Relaxed point defects in Al2P3S9 (C2)

Each is one defect in a periodic cell, named by the atoms that it adds and removes. Nearby atoms may have rearranged, and its site needn't be the most stable one. Unless it was free, the lattice is the bulk crystal's, which may come from another functional.

One S vacancy (Al8P12S35, charge +2), loosely relaxed in r2SCAN+rVV10:
55
Lattice="0 -10.1518 0 6.8437 -5.0759 6.4162 -3.8921 0 12.8645" pbc="T T T"
P -0.07 -3.235 1.067
S 0.935 -8.357 1.476
S 1.042 -4.951 1.479
S 0.875 -1.573 1.638
S 3.004 -8.347 4.644
S -0.021 -6.558 4.663
S 2.968 -11.596 4.889
S 2.862 -4.843 4.916
S 0.111 -3.532 4.861
P 1.169 -8.045 5.226
P 3.865 -13.318 5.394
Al 3.883 -9.989 6.445
Al 6.838 -5.09 6.421
Al 1.166 -4.694 6.64
P 1.043 -8.259 7.398
P -2.033 -3.242 7.526
P 3.981 -13.428 7.557
S -0.995 -8.381 7.757
S 1.932 -9.968 7.86
S -0.916 -4.98 7.916
S 4.923 -11.623 7.952
S 4.825 -8.416 7.968
S 1.87 -6.548 8.022
S 5.021 -4.907 8.027
S -1.069 -1.583 8.102
S 2.069 -3.214 8.191
S 1.134 -11.627 11.224
S 0.919 -8.399 11.184
S 4.346 -6.509 11.18
S -2.08 -10.002 11.291
S 3.844 -9.981 11.315
S -1.932 -6.564 11.347
S 0.991 -4.908 11.281
S -1.896 -3.354 11.263
S 3.994 -13.508 11.452
P -1.004 -8.383 11.755
P 5.012 -8.32 11.778
P 1.922 -3.221 11.788
Al 4.823 -11.675 12.832
Al 1.793 -9.936 12.832
Al -3.863 -6.628 12.858
Al -0.856 -4.859 12.858
Al 4.594 -5.175 13.099
P -0.919 -8.25 13.914
P 1.918 -13.394 13.96
S 2.905 -11.596 14.34
S 0.022 -9.935 14.447
S 2.872 -8.377 14.37
S -0.063 -6.518 14.421
S -0.004 -3.212 14.462
S 2.934 -4.854 14.617
S 2.029 -6.664 17.642
S 1.992 -13.44 17.794
S 1.91 -10.048 17.782
P 3.019 -8.318 18.183

One S vacancy (Al8P12S35, charge -2), loosely relaxed in r2SCAN+rVV10:
55
Lattice="0 -10.1518 0 6.8437 -5.0759 6.4162 -3.8921 0 12.8645" pbc="T T T"
Al -0.006 -10.1 0.028
Al -0.006 -6.586 0.048
P -0.067 -3.189 1.112
S 0.915 -8.333 1.544
S 1.057 -4.903 1.502
S 0.905 -1.523 1.643
S 3.008 -11.539 4.842
S 2.942 -4.787 4.782
S 3.001 -8.239 4.944
S 0.064 -3.338 4.89
S 0.161 -6.489 4.969
P 0.936 -8.484 5.182
P 3.869 -13.268 5.337
Al 3.777 -9.849 6.419
Al -1.807 -6.801 6.389
Al 1.153 -4.918 6.434
P 1.015 -8.3 7.388
P 3.939 -13.42 7.499
P -2.023 -3.308 7.489
S 4.877 -11.617 7.938
S -0.892 -4.985 7.923
S 2.016 -9.95 7.986
S 1.914 -6.575 7.952
S 5.002 -4.892 7.976
S 2.018 -3.293 8.039
S -1.065 -1.608 8.035
S -0.906 -8.362 8.115
S 4.87 -8.413 8.073
S 4.026 -6.69 11.214
S 0.747 -4.837 11.199
S 3.864 -10.108 11.331
S -2.104 -9.914 11.323
S 0.922 -8.263 11.314
S -1.967 -3.335 11.256
S 0.71 -11.497 11.425
S -1.98 -6.54 11.431
P 1.864 -3.091 11.351
S 4.745 -13.74 11.517
P 4.95 -8.378 11.741
P -0.997 -8.327 11.845
Al 1.82 -10.004 12.792
Al -0.848 -4.805 12.861
Al 4.681 -5.176 13.033
P 1.971 -13.435 13.572
P -0.923 -8.232 14.01
S 2.966 -11.702 14.178
S 0.098 -3.223 14.343
S 2.892 -8.477 14.408
S 2.879 -4.915 14.365
S 0.038 -9.89 14.543
S -0.106 -6.487 14.5
S 2.026 -6.581 17.696
S 2.023 -13.363 17.811
S 1.891 -9.992 17.845
P 2.982 -8.258 18.225

One S vacancy (Al8P12S35, charge -4), loosely relaxed in r2SCAN+rVV10:
55
Lattice="0 -10.1518 0 6.8437 -5.0759 6.4162 -3.8921 0 12.8645" pbc="T T T"
S 1.151 -5.659 1.404
P 0.019 -3.026 1.489
S 0.858 -1.082 1.508
S 2.569 -4.858 4.749
S -0.058 -3.36 4.801
P 3.721 -3.087 4.816
S 2.787 -11.36 4.9
S -0.156 -9.957 4.914
S 2.81 -8.212 4.87
S -0.113 -6.575 5.005
P 0.907 -8.337 5.415
Al 3.807 -9.89 6.438
Al 1.059 -4.826 6.43
P 3.899 -13.394 7.033
P -2.022 -3.228 7.537
P 0.992 -8.238 7.58
S 4.806 -11.645 7.742
S 4.988 -4.788 7.697
S -0.892 -4.937 7.919
S 2.031 -3.248 7.855
S -1.053 -8.359 7.986
S 4.77 -8.323 7.989
S 1.952 -9.891 8.101
S 1.813 -6.494 8.063
S -1.038 -1.563 8.058
S -1.642 -6.577 11.21
S 0.98 -4.848 11.2
S 1.11 -11.629 11.258
S -1.809 -10.096 11.295
S 1.007 -8.398 11.316
S 3.922 -6.607 11.289
S 3.985 -13.429 11.405
S 3.814 -10.026 11.412
S -1.851 -3.425 11.526
P 4.898 -8.284 11.785
P 1.925 -3.214 11.77
P -0.936 -8.409 11.908
Al 4.874 -15.208 12.887
Al 4.858 -11.717 12.907
Al 1.821 -9.93 12.867
Al -0.877 -5.144 12.982
P 1.947 -13.472 13.936
P -1 -8.295 14.139
S 0.311 -6.68 14.262
S 2.93 -11.675 14.364
S 0.16 -9.999 14.425
S 3.055 -4.917 14.439
S 2.944 -8.48 14.526
S 0.044 -3.323 14.471
S 2.154 -6.709 17.63
S 1.908 -9.876 17.846
S 2.532 -13.324 17.879
P 3.086 -8.267 18.542
Al 2.936 -5.049 19.021
Al 2.904 -11.566 19.091

One S vacancy (Al8P12S35, charge +1, atomic moments summing to 0.6 μB), loosely relaxed in r2SCAN+rVV10:
55
Lattice="0 -10.1518 0 6.8437 -5.0759 6.4162 -3.8921 0 12.8645" pbc="T T T"
P -0.077 -3.23 1.084
S 0.939 -8.35 1.49
S 1.036 -4.95 1.491
S 0.878 -1.568 1.648
S 2.996 -11.599 4.83
S 2.953 -8.33 4.76
S 2.898 -4.841 4.794
S 0.03 -6.497 4.888
S 0.123 -3.35 4.895
P 0.965 -8.361 5.172
P 3.88 -3.176 5.337
Al 3.828 -9.957 6.414
Al 1.134 -4.868 6.467
P 1.027 -8.322 7.353
P 3.95 -13.456 7.5
P -2.02 -3.239 7.541
S -1.016 -8.402 7.805
S 4.885 -11.646 7.92
S 1.956 -9.996 7.903
S -0.91 -4.967 7.927
S 4.826 -8.427 7.986
S 1.84 -6.596 7.965
S 5.025 -4.916 7.983
S 2.036 -3.319 8.085
S -1.081 -1.572 8.141
S 1.16 -11.604 11.218
S 0.932 -8.376 11.2
S 4.276 -6.483 11.229
S -2.057 -9.988 11.309
S 3.865 -9.943 11.333
S 0.986 -4.876 11.275
S -1.889 -3.346 11.289
S 4.005 -13.497 11.434
S -1.924 -6.55 11.369
P -0.987 -8.365 11.775
P 5.03 -8.272 11.797
P 1.942 -3.201 11.781
Al 4.9 -11.673 12.805
Al 1.836 -9.917 12.837
Al -3.885 -6.616 12.867
Al -0.85 -4.845 12.873
Al -3.883 -0.006 12.871
Al 4.611 -5.148 13.128
P -0.912 -8.24 13.934
P 1.929 -13.374 13.952
S 2.931 -11.594 14.335
S 2.879 -8.376 14.393
S -0.057 -6.507 14.436
S 0.039 -9.922 14.454
S 0.002 -3.183 14.452
S 2.902 -4.856 14.606
S 2.054 -6.646 17.652
S 2.021 -13.427 17.783
S 1.916 -10.028 17.789
P 3.022 -8.306 18.201

One S vacancy (Al8P12S35, charge -1, atomic moments summing to 0.6 μB), relaxed in r2SCAN+rVV10:
55
Lattice="0 -10.1518 0 6.8437 -5.0759 6.4162 -3.8921 0 12.8645" pbc="T T T"
Al 0.006 -10.133 0.017
P -0.079 -3.21 1.098
S 0.931 -8.349 1.527
S 1.04 -4.93 1.499
S 0.892 -1.55 1.649
S 3.031 -11.589 4.82
S 2.904 -8.337 4.833
S 2.952 -4.85 4.813
S 0.109 -3.321 4.91
S 0.093 -6.506 4.975
P 0.865 -8.497 5.189
P 3.878 -13.319 5.343
Al 6.833 -11.68 6.445
Al 3.768 -9.885 6.384
Al -1.869 -6.68 6.393
Al 1.149 -4.916 6.441
P 1.017 -8.313 7.363
P 3.951 -13.439 7.507
P -2.01 -3.249 7.516
S 4.874 -11.622 7.917
S -0.897 -4.954 7.934
S 1.988 -9.971 7.954
S -0.964 -8.384 7.983
S 4.844 -8.421 8.024
S 1.881 -6.593 7.96
S 5.032 -4.895 7.998
S 2.037 -3.318 8.076
S -1.071 -1.555 8.068
S 4.15 -6.577 11.226
S 0.824 -4.894 11.248
S 0.97 -11.522 11.281
S -2.055 -9.971 11.331
S 3.872 -10.005 11.341
S 0.928 -8.307 11.261
S -1.929 -3.344 11.274
S -1.966 -6.558 11.408
S 4.361 -13.57 11.476
P 1.894 -3.183 11.528
P -0.989 -8.351 11.82
P 5.005 -8.306 11.772
Al 1.845 -9.946 12.817
Al -0.86 -4.831 12.876
Al 4.677 -5.09 13.046
P 1.955 -13.404 13.731
P -0.916 -8.237 13.983
S 2.941 -11.642 14.245
S 2.897 -8.418 14.408
S 0.056 -3.199 14.376
S 0.057 -9.904 14.492
S -0.087 -6.497 14.48
S 2.9 -4.877 14.457
S 2.039 -6.612 17.678
S 2.032 -13.406 17.809
S 1.9 -10.004 17.811
P 3 -8.282 18.213

One S vacancy (Al8P12S35, charge -3, atomic moments summing to 0.6 μB), loosely relaxed in r2SCAN+rVV10:
55
Lattice="0 -10.1518 0 6.8437 -5.0759 6.4162 -3.8921 0 12.8645" pbc="T T T"
S 1.104 -5.689 1.404
P 0.025 -3.031 1.491
S 0.843 -1.084 1.505
S 2.935 -11.402 4.823
S 2.832 -8.246 4.818
S 2.71 -4.849 4.758
S -0.016 -3.351 4.806
S -0.129 -9.97 4.889
S -0.071 -6.565 4.964
P 3.772 -3.095 5.028
P 0.927 -8.343 5.374
Al 1.08 -4.837 6.406
Al 3.84 -9.837 6.457
P 3.894 -13.353 7.222
P 1.007 -8.232 7.536
P -2.011 -3.231 7.521
S 4.819 -11.595 7.785
S 5.047 -4.725 7.818
S -0.884 -4.945 7.899
S 1.993 -3.244 7.904
S -1.032 -8.353 7.953
S 4.776 -8.285 7.998
S 1.843 -6.492 8.021
S -1.029 -1.566 8.046
S 1.967 -9.893 8.053
S -1.751 -6.605 11.238
S 0.968 -4.872 11.24
S 1.103 -11.632 11.254
S -1.97 -10.028 11.277
S 0.941 -8.424 11.277
S 3.953 -6.62 11.258
S 3.964 -13.442 11.393
S 3.824 -10.023 11.384
S -1.834 -3.416 11.547
P 4.924 -8.293 11.769
P 1.901 -3.221 11.785
P -0.982 -8.417 11.925
Al 4.884 -15.216 12.866
Al 4.867 -11.712 12.874
Al 1.824 -9.927 12.852
Al -0.908 -5.133 13.018
P 1.962 -13.471 13.953
P -1.01 -8.319 14.149
S 2.95 -11.669 14.35
S 0.287 -6.692 14.257
S 0.15 -10.025 14.395
S 3.077 -4.92 14.428
S 2.945 -8.465 14.49
S 0.077 -3.338 14.559
S 2.133 -6.721 17.642
S 2.258 -13.339 17.788
S 1.911 -9.861 17.841
P 3.101 -8.264 18.553
Al 2.939 -11.571 19.01
Al 2.869 -5.062 19.033

One interstitial Al atom (Al9P12S36, charge +1), relaxed in r2SCAN+rVV10:
57
Lattice="0 -10.1518 0 6.8437 -5.0759 6.4162 -3.8921 0 12.8645" pbc="T T T"
Al 0.004 -6.529 0.023
Al 0.059 -10.024 0.081
P 0.032 -3.148 0.98
S 1.117 -4.832 1.468
S 1.037 -1.532 1.531
S 0.933 -8.275 1.556
S -0.014 -3.343 4.738
S -0.076 -9.96 4.794
S 2.922 -8.288 4.872
S 0.001 -6.533 4.917
S 2.967 -11.685 5.038
S 2.962 -4.833 5.04
P 0.913 -8.34 5.355
P 3.905 -13.27 5.845
Al 3.933 -6.574 6.389
Al 0.944 -4.779 6.397
Al 3.879 -10.058 6.459
P -2.062 -3.207 7.445
P 1.012 -8.326 7.511
S 4.838 -8.287 7.824
S 5.123 -11.317 7.864
S -1.004 -8.33 7.943
S 1.934 -6.541 7.917
S 4.984 -5.201 7.885
S -1.012 -4.978 7.859
S 1.719 -3.384 8.026
S -1.066 -1.562 7.994
P 3.788 -13.453 8.084
S 2.002 -9.953 8.051
S 0.897 -8.321 11.228
S 3.979 -6.601 11.166
S 0.943 -4.831 11.24
S -1.921 -3.27 11.157
S 1.042 -11.583 11.261
S 3.788 -9.998 11.295
S -2.083 -9.93 11.317
S 3.959 -13.421 11.369
S -1.949 -6.497 11.391
P 4.909 -8.29 11.694
P -1.016 -8.315 11.803
P 1.903 -3.158 11.771
Al 4.822 -11.666 12.804
Al 1.809 -9.91 12.828
Al 4.862 -5.079 12.825
Al -0.82 -4.786 12.845
P 1.992 -13.424 13.931
P -0.927 -8.212 13.969
S 2.923 -11.607 14.325
S 2.856 -8.368 14.367
S 3.079 -4.876 14.424
S 0.026 -9.896 14.478
S -0.096 -6.464 14.467
S 0.076 -3.259 14.493
S 1.908 -9.982 17.668
S 1.972 -6.588 17.652
S 1.973 -13.402 17.98
P 3.011 -8.309 18.097

One interstitial Al atom (Al9P12S36, charge +3), relaxed in r2SCAN+rVV10:
57
Lattice="0 -10.1518 0 6.8437 -5.0759 6.4162 -3.8921 0 12.8645" pbc="T T T"
P -0.028 -3.2 1.094
S 0.925 -8.318 1.504
S 0.985 -4.922 1.561
S 0.899 -1.537 1.658
S 2.955 -11.666 4.808
S -0.071 -9.944 4.814
S 0.025 -3.287 4.829
S 2.92 -8.291 4.894
S 0.009 -6.499 4.927
S 2.931 -4.914 4.895
P 3.929 -13.315 5.339
P 0.893 -8.312 5.355
Al 3.745 -10.064 6.43
Al 3.904 -6.607 6.439
Al 0.942 -4.742 6.433
P 3.874 -13.405 7.497
P 0.988 -8.285 7.51
P -2.048 -3.167 7.504
S 4.776 -8.357 7.925
S 1.963 -6.488 7.908
S 4.97 -4.965 7.915
S -0.944 -4.915 7.912
S 4.892 -11.671 7.958
S 1.97 -9.934 8.049
S -0.998 -8.277 7.986
S -1.048 -1.52 8.033
S 1.976 -3.23 8.054
S 0.937 -8.296 11.238
S 3.995 -6.591 11.176
S 0.945 -4.811 11.229
S -1.957 -3.283 11.25
S 1.054 -11.561 11.279
S -2.019 -9.961 11.291
S 3.826 -9.981 11.331
S 3.968 -13.398 11.371
S -1.933 -6.505 11.391
P 1.908 -13.291 11.779
P -0.974 -8.321 11.795
P 4.922 -8.265 11.753
Al 4.829 -11.638 12.845
Al 4.836 -5.064 12.837
Al -3.732 -10.076 12.884
Al 1.829 -9.898 12.854
Al -3.853 -6.603 12.866
Al -0.788 -4.837 12.871
P 1.987 -13.413 13.941
P -0.902 -8.226 13.959
S 2.909 -11.59 14.355
S 2.876 -8.37 14.435
S 3.078 -4.861 14.444
S 0.024 -9.906 14.493
S -0.102 -6.477 14.493
S 0.055 -3.261 14.49
S 2.049 -13.429 17.775
S 1.862 -10.041 17.818
S 1.947 -6.608 17.769
P 2.996 -8.344 18.218

One interstitial Al atom (Al9P12S36, charge -1), loosely relaxed in r2SCAN+rVV10:
57
Lattice="0 -10.1518 0 6.8437 -5.0759 6.4162 -3.8921 0 12.8645" pbc="T T T"
P -0.014 -3.204 0.997
S 1.103 -4.912 1.425
S 0.964 -8.345 1.47
S 1.013 -1.582 1.519
S -0.053 -10.073 4.797
S 2.932 -8.415 4.761
S 0.031 -6.674 4.758
S -0.021 -3.331 4.946
S 2.873 -4.883 5.104
S 2.892 -11.672 5.161
P 1.007 -8.398 5.267
P 3.804 -3.27 5.833
Al 6.824 -5.065 6.408
Al 3.938 -9.895 6.464
Al 0.823 -1.622 6.538
Al 0.945 -4.981 6.567
P 0.964 -8.292 7.433
S -1.052 -8.381 7.795
S -1.016 -5.45 7.769
S -1.048 -1.132 7.782
S 5.127 -11.474 7.894
S 1.981 -10.021 7.933
S 4.89 -8.28 7.922
P 4.029 -13.377 8.042
S 1.992 -6.695 7.985
P -1.85 -3.357 7.961
S 1.308 -3.279 7.985
S 5.161 -4.943 8.061
S 1.061 -11.55 11.207
S -2.144 -9.95 11.227
S 0.901 -8.379 11.167
S 0.905 -4.847 11.159
S -1.913 -3.368 11.18
S 3.893 -13.446 11.265
S 3.923 -6.734 11.33
S -1.954 -6.566 11.328
S 3.871 -9.974 11.398
P -1.012 -8.383 11.733
P 1.827 -3.161 11.705
P 4.911 -8.304 12.141
Al 4.822 -11.775 12.689
Al 4.701 -5.023 12.708
Al -3.869 -6.612 12.841
Al -0.859 -4.854 12.803
Al 1.895 -9.894 12.877
P 1.914 -13.437 13.871
P -0.911 -8.26 13.893
S 2.895 -11.687 14.299
S 2.958 -4.906 14.342
S 0.015 -9.952 14.406
S 2.882 -8.464 14.447
S -0.049 -6.523 14.369
S -0.01 -3.273 14.403
S 2.048 -6.621 17.591
S 1.909 -10.024 17.728
S 1.858 -13.416 17.913
P 3.01 -8.29 18.109

One interstitial Al atom (Al9P12S36, charge -3), loosely relaxed in r2SCAN+rVV10:
57
Lattice="0 -10.1518 0 6.8437 -5.0759 6.4162 -3.8921 0 12.8645" pbc="T T T"
P -0.126 -3.213 1.169
S 0.964 -8.366 1.388
S 0.967 -4.91 1.593
S 0.833 -1.543 1.69
S 0.026 -10.044 4.84
S 2.937 -8.405 4.773
S 0.169 -6.577 4.837
S 2.843 -4.839 4.836
S 2.988 -11.598 4.89
S 0.051 -3.284 5.182
P 1.017 -8.38 5.308
P 3.82 -3.19 5.384
Al -1.81 -10.074 6.393
Al 6.691 -11.7 6.54
Al 3.768 -9.888 6.452
Al -1.799 -6.629 6.519
Al 1.086 -4.982 6.53
P 3.899 -13.472 7.547
P 1.102 -8.3 7.483
S -0.916 -8.4 7.943
S 2.16 -6.679 7.92
S -0.671 -5.338 7.928
S 4.817 -11.642 7.982
S 1.991 -10.016 7.994
S 5.03 -4.89 8.027
S 4.809 -8.461 8.134
S 2.002 -3.344 8.124
P -2.02 -3.113 8.147
S -1.103 -1.267 8.119
S 1.21 -11.555 11.164
S -2.189 -9.922 11.205
P -1.073 -8.136 11.264
P 2.096 -3.235 11.277
S 4.284 -13.304 11.443
S 1.322 -8.552 11.417
S 0.605 -5.468 11.351
S -2.01 -3.161 11.391
S 4.031 -6.714 11.488
S -2.457 -6.374 11.487
S 4.039 -10.043 11.608
P 5.024 -8.372 12.333
Al -3.863 -10.099 12.828
Al 1.86 -6.758 12.751
Al -1.061 -4.934 12.755
Al 1.899 -10.103 12.903
P 1.904 -13.485 13.49
P -0.954 -8.309 13.503
S -0.125 -10.002 14.206
S 2.952 -4.969 14.164
S 0.027 -3.311 14.2
S 2.892 -11.812 14.293
S -0.151 -6.609 14.328
S 2.637 -8.253 14.422
S 1.928 -13.402 17.805
S 1.751 -9.917 17.844
S 1.903 -6.588 17.776
P 2.903 -8.24 18.28

One interstitial Al atom (Al9P12S36, charge +2, atomic moments summing to 0.6 μB), relaxed in r2SCAN+rVV10:
57
Lattice="0 -10.1518 0 6.8437 -5.0759 6.4162 -3.8921 0 12.8645" pbc="T T T"
P -0.036 -3.173 1.07
S 0.943 -8.297 1.529
S 0.975 -4.901 1.544
S 0.883 -1.511 1.638
S 2.948 -11.536 4.807
S 0.014 -3.31 4.809
S -0.092 -9.975 4.869
S 2.887 -8.321 4.932
S 2.788 -5.113 4.946
P 3.942 -13.295 5.025
S -0.063 -6.555 4.978
P 0.87 -8.34 5.415
Al 3.734 -10.075 6.445
Al 3.854 -6.596 6.41
Al 0.97 -4.772 6.413
P 3.867 -13.402 7.229
P -2.029 -3.182 7.515
P 0.987 -8.303 7.572
S 4.96 -4.933 7.798
S 4.879 -11.703 7.865
S 4.773 -8.341 7.906
S -0.925 -4.923 7.922
S 2.007 -3.24 7.939
S -1.012 -8.305 8.035
S 1.939 -6.52 7.98
S 1.968 -9.949 8.102
S -1.046 -1.531 8.055
S 3.987 -6.598 11.207
S 0.94 -4.795 11.25
S 1.056 -11.56 11.31
S -1.948 -9.978 11.334
S 0.967 -8.282 11.276
S -1.942 -3.27 11.26
S 3.962 -13.405 11.401
S 3.827 -9.994 11.366
S -1.886 -6.48 11.401
P 1.912 -13.289 11.808
P -0.95 -8.308 11.819
P 4.929 -8.273 11.762
Al -3.758 -10.025 12.842
Al -3.857 -6.589 12.845
Al 4.832 -11.665 12.888
Al 1.835 -9.896 12.878
Al 4.84 -5.069 12.868
Al -0.801 -4.826 12.889
P 1.987 -13.416 13.97
P -0.898 -8.207 13.983
S 2.914 -11.596 14.388
S 0.043 -9.881 14.52
S 2.895 -8.385 14.453
S -0.093 -6.458 14.51
S 3.069 -4.87 14.47
S 0.053 -3.245 14.511
S 1.942 -6.6 17.736
S 2.205 -13.348 17.783
S 1.871 -10.007 17.792
P 2.993 -8.321 18.194

One interstitial Al atom (Al9P12S36, charge -2, atomic moments summing to 0.6 μB), loosely relaxed in r2SCAN+rVV10:
57
Lattice="0 -10.1518 0 6.8437 -5.0759 6.4162 -3.8921 0 12.8645" pbc="T T T"
P -0.111 -3.208 1.142
S 0.973 -8.366 1.403
S 0.973 -4.914 1.574
S 0.851 -1.543 1.668
S 2.935 -8.349 4.839
S 2.972 -11.588 4.911
S 0.05 -10.025 4.898
S 2.838 -4.833 4.86
S 0.144 -6.541 4.951
S 0.056 -3.283 5.081
P 1.023 -8.354 5.382
P 3.821 -3.178 5.388
Al -1.806 -10.069 6.406
Al 6.694 -11.704 6.532
Al 3.773 -9.885 6.47
Al -1.83 -6.621 6.525
Al 1.089 -4.917 6.545
P 3.909 -13.464 7.548
P 1.085 -8.274 7.553
P -1.988 -3.165 7.904
S 4.821 -11.638 7.992
S -0.941 -8.375 7.99
S 2.029 -6.592 8.034
S -0.8 -5.175 8.003
S 5.024 -4.889 8.032
S 2.005 -9.969 8.065
S 4.82 -8.441 8.116
S 1.993 -3.299 8.102
S -1.058 -1.37 8.107
S 1.174 -11.587 11.165
S -2.19 -9.947 11.211
P -1.091 -8.169 11.283
P 2.096 -3.258 11.252
S -2.01 -3.207 11.316
S 4.015 -6.676 11.42
S 0.627 -5.451 11.357
S 4.302 -13.308 11.453
S 4.037 -10.074 11.524
S 1.359 -8.544 11.469
S -2.438 -6.404 11.48
P 5.003 -8.361 12.118
Al -1.059 -4.935 12.748
Al -3.869 -10.108 12.833
Al 1.852 -6.755 12.784
Al 1.869 -10.157 12.893
P 1.902 -13.517 13.471
P -0.947 -8.333 13.52
S -0.096 -10.008 14.248
S 2.964 -5.007 14.158
S 0.036 -3.332 14.202
S 2.891 -11.837 14.276
S -0.108 -6.633 14.328
S 2.754 -8.352 14.471
S 1.926 -13.403 17.803
S 1.748 -9.933 17.841
S 1.909 -6.596 17.753
P 2.907 -8.253 18.248

One interstitial P atom (Al8P13S36, charge +1), loosely relaxed in r2SCAN+rVV10:
57
Lattice="0 -10.1518 0 6.8437 -5.0759 6.4162 -3.8921 0 12.8645" pbc="T T T"
P -0.109 -3.311 1.171
S 0.952 -8.364 1.309
S 1.03 -4.966 1.595
S 0.904 -1.577 1.629
S 3.029 -11.604 4.805
S 2.876 -8.384 4.792
S 2.936 -4.868 4.811
S -0.127 -9.964 4.872
S 0.089 -3.324 4.886
S 0.04 -6.541 4.957
P 3.884 -3.181 5.314
P 0.961 -8.362 5.361
Al 3.737 -9.944 6.431
Al 6.689 -5.038 6.394
Al -1.897 -10.152 6.473
Al -1.916 -6.593 6.463
Al 1.129 -4.852 6.45
P 3.941 -13.411 7.483
P 1.051 -8.234 7.52
P -1.971 -3.22 7.555
S 4.894 -11.615 7.888
S -0.991 -8.331 7.934
S 1.984 -9.929 8.042
S 1.927 -6.51 8.01
S -0.865 -4.944 7.952
S 4.978 -4.889 8.006
S 2.025 -3.237 8.035
S 4.831 -8.424 8.123
S -1.003 -1.561 8.105
S 1.146 -8.261 11.239
S 0.928 -4.798 11.243
S 1.107 -11.553 11.275
P -0.925 -8.255 11.283
S 4.041 -6.613 11.262
S 3.968 -13.404 11.357
S -2.168 -10.415 11.426
S 3.911 -10.011 11.389
S -1.954 -6.235 11.422
S -1.944 -3.35 11.434
P 1.948 -13.337 11.799
P 5.004 -8.276 11.806
P -1.238 -1.555 12.699
Al 1.932 -9.817 12.819
Al -3.848 -6.589 12.823
Al -0.787 -4.96 12.964
P -0.952 -8.251 13.523
P 2.045 -13.443 13.965
S -0.01 -9.918 14.242
S 2.934 -11.61 14.364
S -0.048 -6.653 14.351
S 2.946 -8.41 14.498
S 3.12 -4.9 14.458
S 0.134 -3.41 14.596
S 2.042 -13.417 17.745
S 1.855 -10.02 17.793
S 1.827 -6.696 17.771
P 2.861 -8.305 18.288

One interstitial P atom (Al8P13S36, charge +3), loosely relaxed in r2SCAN+rVV10:
57
Lattice="0 -10.1518 0 6.8437 -5.0759 6.4162 -3.8921 0 12.8645" pbc="T T T"
P -0.11 -3.161 1.107
S 0.851 -8.295 1.494
S 0.988 -4.882 1.526
S 0.827 -1.492 1.677
S 0.004 -10.003 4.805
S 2.84 -4.798 4.808
S 2.902 -8.195 4.852
S -0.059 -6.558 4.903
S 0.012 -3.214 4.941
S 2.858 -11.523 4.957
P 0.978 -8.306 5.335
P 3.832 -3.159 5.358
Al 6.816 -15.187 6.448
Al 0.888 -11.606 6.42
Al 6.821 -11.613 6.435
Al 3.868 -9.766 6.425
Al 1.079 -4.955 6.438
P 3.925 -13.349 7.511
P 0.892 -8.188 7.499
P -2.045 -3.248 7.562
S 4.812 -11.539 7.944
S -0.931 -4.963 7.923
S 1.876 -9.949 7.96
S -1.089 -8.211 8.011
S 1.918 -6.558 8.015
S 1.895 -3.164 7.958
S -1 -1.554 8.044
S 4.797 -8.326 8.053
S 4.886 -4.833 8.059
S 1.024 -11.507 11.214
S 0.868 -8.308 11.24
S 0.877 -4.79 11.206
S 3.844 -9.966 11.328
S -2.16 -9.91 11.277
S 3.793 -6.607 11.277
S -1.953 -3.275 11.3
S 3.877 -13.381 11.375
S -1.987 -6.49 11.374
P 1.793 -3.11 11.74
P -1.067 -8.315 11.785
P 4.838 -8.233 11.822
Al 4.823 -11.657 12.878
Al 1.73 -9.863 12.862
P 4.537 -4.972 12.852
Al -0.928 -4.809 12.871
P 1.876 -13.339 13.9
P -0.987 -8.196 13.947
S 2.863 -11.573 14.349
S 2.895 -4.91 14.348
S -0.139 -6.46 14.445
S -0.013 -9.862 14.491
S 2.896 -8.372 14.521
S -0.009 -3.209 14.508
S 1.981 -6.562 17.689
S 1.933 -13.333 17.75
S 1.868 -9.962 17.813
P 2.967 -8.218 18.222

One interstitial P atom (Al8P13S36, charge +5), loosely relaxed in r2SCAN+rVV10:
57
Lattice="0 -10.1518 0 6.8437 -5.0759 6.4162 -3.8921 0 12.8645" pbc="T T T"
Al 0.017 -6.594 0.021
P 0.018 -3.275 1.076
S 1.159 -4.979 1.478
S 1.06 -1.53 1.534
S 1.012 -8.374 1.554
S 3.125 -11.545 4.791
S 2.966 -8.337 4.796
S 2.997 -4.816 4.787
S 0.084 -3.382 4.764
S -0.062 -9.951 4.866
S 0.12 -6.51 4.949
P 3.929 -13.287 5.333
P 1.041 -8.346 5.36
Al 3.815 -9.923 6.423
Al 6.727 -5.01 6.412
Al 1.253 -4.841 6.449
Al -1.807 -10.11 6.469
Al -1.765 -6.595 6.459
P 3.993 -13.382 7.5
P 1.13 -8.225 7.527
P -1.882 -3.217 7.487
S 4.952 -11.573 7.92
S -0.936 -8.333 7.944
S 4.965 -8.345 8.027
S -0.816 -4.911 7.957
S 5.04 -4.867 8.016
S 2.068 -3.214 8.038
S 2.07 -9.904 8.069
S 1.944 -6.483 8.066
S -1.101 -1.527 8.186
S 1.046 -4.805 11.227
S 4.045 -13.339 11.324
S 1.126 -8.362 11.333
S -1.794 -6.622 11.316
S 4.049 -6.544 11.252
S 1.071 -11.519 11.43
S -1.931 -10.046 11.389
S 3.865 -9.964 11.427
S -1.743 -3.291 11.375
P 5.051 -8.186 11.745
P 2.062 -13.346 11.795
P -0.846 -8.361 11.839
Al -0.924 -11.713 12.881
P 2.101 -9.811 12.861
Al -0.738 -4.985 12.876
P 2.09 -13.359 13.951
P -0.88 -8.214 13.996
S 2.988 -11.499 14.335
S 2.923 -8.356 14.308
S 0.185 -9.988 14.377
S 0.082 -3.201 14.42
S 0.099 -6.567 14.502
S 3.123 -4.771 14.548
S 2.142 -6.612 17.613
S 2.065 -10.004 17.714
S 2.112 -13.386 17.804
P 3.051 -8.277 18.201
